Relaxed structures from a DFT study of gaseous HfCl3(NiPr2); name: trichloro(diisopropylamido)hafnium

They can include metastable forms and fragments. An ion may have rearranged or come apart. Learned potentials proposed many of the starting structures.

The neutral form of HfCl3(NiPr2) (6 C, 3 Cl, 14 H, 1 Hf and 1 N atoms, singlet), relaxed in ωB97X-D3(BJ):
25
pbc="F F F"
Hf -0.275 -1.273 -2.017
Cl -1.671 -3.104 -1.598
Cl 1.863 -1.992 -2.695
Cl -1.236 0.161 -3.619
C -2.084 -0.231 1.082
C -0.559 -0.342 1.043
C -0.06 -1.626 1.707
N -0.075 -0.258 -0.339
C 0.816 0.858 -0.704
C 2.152 0.798 0.036
C 0.121 2.215 -0.591
H -2.454 -0.254 2.119
H -2.419 0.706 0.612
H -2.544 -1.073 0.54
H -0.141 0.514 1.6
H -0.46 -2.51 1.182
H 1.039 -1.678 1.679
H -0.387 -1.679 2.757
H 1.061 0.73 -1.788
H 2.643 -0.172 -0.133
H 2.826 1.597 -0.312
H 2.005 0.932 1.119
H -0.146 2.431 0.456
H 0.782 3.022 -0.942
H -0.798 2.228 -1.195

The cation of HfCl3(NiPr2) (6 C, 3 Cl, 14 H, 1 Hf and 1 N atoms, charge +1, doublet), relaxed in ωB97X-D3(BJ):
25
pbc="F F F"
Hf -0.799 -1.266 -1.712
Cl -1.9 -3.101 -0.895
Cl 1.107 -1.98 -2.771
Cl -2.257 -0.117 -3.055
C -2.031 -0.033 1.424
C -0.501 -0.141 1.331
C 0.033 -1.487 1.837
N -0.128 0.052 -0.066
C 0.734 1.184 -0.373
C 0.588 1.616 -1.828
C 2.183 0.781 -0.019
H -2.33 -0.127 2.479
H -2.39 0.937 1.05
H -2.531 -0.844 0.869
H -0.045 0.674 1.916
H -0.431 -2.337 1.316
H 1.125 -1.552 1.731
H -0.214 -1.581 2.905
H 0.433 2.008 0.298
H -0.433 1.953 -2.055
H 1.267 2.455 -2.033
H 0.882 0.816 -2.532
H 2.517 -0.067 -0.635
H 2.837 1.64 -0.225
H 2.285 0.519 1.044

The anion of HfCl3(NiPr2) (6 C, 3 Cl, 14 H, 1 Hf and 1 N atoms, charge -1, doublet), relaxed in ωB97X-D3(BJ):
25
pbc="F F F"
Hf -0.287 -1.319 -2.026
Cl -1.523 -3.354 -2.551
Cl 1.946 -2.335 -2.062
Cl -1.744 0.255 -3.222
C -2.067 -0.191 1.107
C -0.538 -0.294 1.057
C -0.048 -1.575 1.743
N -0.07 -0.24 -0.315
C 0.812 0.849 -0.71
C 2.167 0.817 0.007
C 0.141 2.226 -0.632
H -2.447 -0.229 2.144
H -2.406 0.744 0.635
H -2.513 -1.027 0.543
H -0.127 0.566 1.621
H -0.429 -2.456 1.199
H 1.051 -1.626 1.724
H -0.393 -1.637 2.791
H 1.042 0.686 -1.797
H 2.644 -0.163 -0.141
H 2.843 1.602 -0.375
H 2.037 0.986 1.09
H -0.105 2.479 0.413
H 0.803 3.018 -1.022
H -0.788 2.221 -1.221

The neutral form of HfCl2(NiPr2) (6 C, 2 Cl, 14 H, 1 Hf and 1 N atoms, doublet), relaxed in ωB97X-D3(BJ):
24
pbc="F F F"
Hf 0.427 2.355 0.781
Cl 2.514 3.262 0.186
Cl -1.445 3.631 1.476
C 0.745 0.365 -2.198
C 0.679 -0.377 -0.862
C 2.062 -0.878 -0.436
N 0.1 0.495 0.164
C -1.009 -0.021 0.981
C -2.293 -0.207 0.168
C -0.634 -1.273 1.776
H -0.258 0.695 -2.511
H 1.166 -0.277 -2.988
H 1.39 1.256 -2.113
H 0.018 -1.251 -0.992
H 2.01 -1.416 0.522
H 2.488 -1.556 -1.193
H 2.752 -0.027 -0.312
H -1.23 0.769 1.739
H -2.583 0.738 -0.317
H -2.153 -0.968 -0.616
H -3.123 -0.537 0.812
H -1.46 -1.573 2.439
H 0.26 -1.09 2.392
H -0.422 -2.118 1.102

The cation of HfCl2(NiPr2) (6 C, 2 Cl, 14 H, 1 Hf and 1 N atoms, charge +1, singlet), relaxed in ωB97X-D3(BJ):
24
pbc="F F F"
Hf -1.465 -0.148 -1.597
Cl -0.573 -1.08 -3.511
Cl -3.58 -0.807 -0.952
C -0.649 2.085 -1.127
C 0.232 1.273 -0.123
C 1.709 1.459 -0.449
N -0.19 -0.141 -0.146
C 0.386 -1.137 0.763
C 0.209 -0.742 2.225
C -0.297 -2.461 0.427
H -0.405 3.154 -1.067
H -1.746 2.075 -0.896
H -0.448 1.863 -2.209
H -0.003 1.696 0.868
H 2.331 0.934 0.289
H 1.946 1.053 -1.446
H 1.988 2.524 -0.422
H 1.463 -1.226 0.535
H -0.858 -0.605 2.465
H 0.747 0.186 2.472
H 0.609 -1.532 2.877
H 0.144 -3.295 0.989
H -1.37 -2.421 0.681
H -0.18 -2.705 -0.646

The anion of HfCl2(NiPr2) (6 C, 2 Cl, 14 H, 1 Hf and 1 N atoms, charge -1, singlet), relaxed in ωB97X-D3(BJ):
24
pbc="F F F"
Hf -0.087 2.194 1.369
Cl 1.958 3.072 2.266
Cl -2.311 3.103 1.049
C 0.891 0.584 -1.981
C 0.95 -0.139 -0.628
C 2.378 -0.13 -0.072
N 0.026 0.437 0.337
C -1.171 -0.329 0.674
C -2.124 -0.513 -0.513
C -0.861 -1.659 1.374
H -0.13 0.565 -2.39
H 1.575 0.119 -2.715
H 1.173 1.64 -1.848
H 0.673 -1.196 -0.805
H 2.424 -0.688 0.877
H 3.093 -0.577 -0.786
H 2.701 0.903 0.137
H -1.715 0.277 1.434
H -2.388 0.468 -0.936
H -1.659 -1.123 -1.306
H -3.053 -1.021 -0.201
H -1.789 -2.169 1.683
H -0.247 -1.47 2.268
H -0.308 -2.346 0.711
